Relaxed structures: F-43m InAs(110) on P63/mmc BaAgP(10-12)

2 cells of InAs(110) on 1 of BaAgP(10-12), with [1-10] along [1-210]; the film is strained by +4.2% and −3.2% in the plane and +0.5% along its normal. The learned potential PET-MAD placed the film on the substrate, for up to three pairs of terminations. DFT then relaxed up to 6 Å on each side of the interface, with the rest of the substrate held and the rest of the film rigid, and the same atoms of each slab alone.

The interface (16 Ag, 22 As, 16 Ba, 22 In and 16 P atoms), relaxed in r2SCAN+rVV10:
92
Lattice="4.4837 0 0 0 11.7853 0 0 0 60.48" pbc="T T F"
Ag 2.244 2.497 7.705
Ba 2.244 5.826 7.711
P 0.003 8.078 7.682
Ba 4.481 11.404 7.993
P 0.002 3.055 8.356
Ag 2.246 9.007 8.354
Ag 0.003 4.906 10.256
P 2.244 10.854 10.291
Ba 2.24 2.372 10.916
Ba 4.483 8.237 10.863
P 2.243 5.676 11.296
Ag 0.004 11.634 11.332
P 0 1.511 13.277
Ag 2.242 7.404 13.277
Ba 0 4.884 13.764
Ba 2.242 10.777 13.764
Ag 2.242 2.364 14.251
P 0 8.257 14.251
P 2.242 4.07 16.198
Ag 0 9.963 16.198
Ba 0 1.55 16.685
Ba 2.242 7.443 16.685
Ag 0 4.923 17.172
P 2.242 10.816 17.172
Ag 2.242 0.736 19.119
P 0 6.629 19.119
Ba 2.242 4.109 19.606
Ba 0 10.002 19.606
P 0 1.589 20.093
Ag 2.242 7.482 20.093
Ag 0 3.295 22.04
P 2.242 9.188 22.04
Ba 2.242 0.775 22.526
Ba 0 6.668 22.526
P 2.242 4.148 23.013
Ag 0 10.041 23.013
P 0 0.02 24.947
Ag 2.242 5.81 24.986
Ba 2.241 9.153 25.397
Ba 0.001 3.353 25.471
Ag 2.241 0.788 25.934
P 0 6.646 25.917
P 2.243 2.695 27.904
Ag 0 8.305 27.851
Ba 4.478 11.572 28.287
Ba 2.244 5.902 28.436
P 2.241 9.364 28.52
Ag 0.001 3.015 28.954
As 0.008 6.979 30.784
In 2.249 8.543 30.945
As 0.041 1.054 31.124
In 2.28 2.436 31.085
In 0.018 5.647 33.024
As 2.261 4.207 33.053
As 2.258 10.006 33.146
In 0.017 11.428 33.312
In 2.258 2.69 35.233
As 0.021 7.059 35.269
In 2.263 8.486 35.299
As 0.017 1.256 35.355
As 2.26 4.14 37.446
In 0.02 5.579 37.447
As 2.26 10.032 37.446
In 0.02 11.472 37.447
As 0.019 1.193 39.61
In 2.262 2.633 39.61
As 0.019 7.086 39.61
In 2.262 8.526 39.61
As 2.26 4.14 41.773
In 0.02 5.579 41.773
As 2.26 10.032 41.773
In 0.02 11.472 41.773
As 0.019 1.193 43.936
In 2.262 2.633 43.936
As 0.019 7.086 43.936
In 2.262 8.526 43.936
As 2.26 4.14 46.099
In 0.02 5.579 46.099
As 2.26 10.032 46.099
In 0.02 11.472 46.099
In 2.263 2.617 48.231
In 2.263 8.509 48.231
As 0.02 1.167 48.279
As 0.02 7.059 48.279
As 2.26 4.151 50.397
As 2.26 10.043 50.397
In 0.02 5.589 50.496
In 0.02 11.481 50.496
In 2.258 2.199 52.125
In 2.258 8.092 52.125
As 0.016 0.966 52.826
As 0.016 6.859 52.826

The strained slab of F-43m InAs(110) alone (22 As and 22 In atoms), relaxed in r2SCAN+rVV10:
44
Lattice="4.4837 0 0 0 11.7853 0 0 0 35.84" pbc="T T F"
As 0.015 0.981 6.857
As 0.015 6.873 6.858
In 2.257 2.199 7.568
In 2.256 8.092 7.569
In 0.016 5.602 9.186
In 0.016 11.495 9.185
As 2.258 4.157 9.299
As 2.258 10.05 9.299
As 0.017 1.176 11.409
As 0.017 7.069 11.41
In 2.259 2.623 11.46
In 2.259 8.515 11.46
As 2.259 4.15 13.594
In 0.018 5.59 13.594
As 2.259 10.043 13.594
In 0.018 11.483 13.594
As 0.017 1.204 15.757
In 2.26 2.644 15.757
As 0.017 7.097 15.757
In 2.26 8.537 15.757
As 2.259 4.15 17.92
In 0.018 5.59 17.921
As 2.259 10.043 17.92
In 0.018 11.483 17.921
As 0.017 1.204 20.083
In 2.26 2.644 20.084
As 0.017 7.097 20.083
In 2.26 8.537 20.084
As 2.259 4.15 22.247
In 0.018 5.59 22.247
As 2.259 10.043 22.247
In 0.018 11.483 22.247
As 0.019 1.178 24.427
In 2.261 2.627 24.379
As 0.019 7.07 24.427
In 2.261 8.52 24.379
As 2.259 4.162 26.544
As 2.259 10.054 26.544
In 0.018 5.599 26.643
In 0.018 11.492 26.643
In 2.257 2.21 28.272
In 2.257 8.103 28.272
As 0.015 0.977 28.973
As 0.015 6.869 28.973
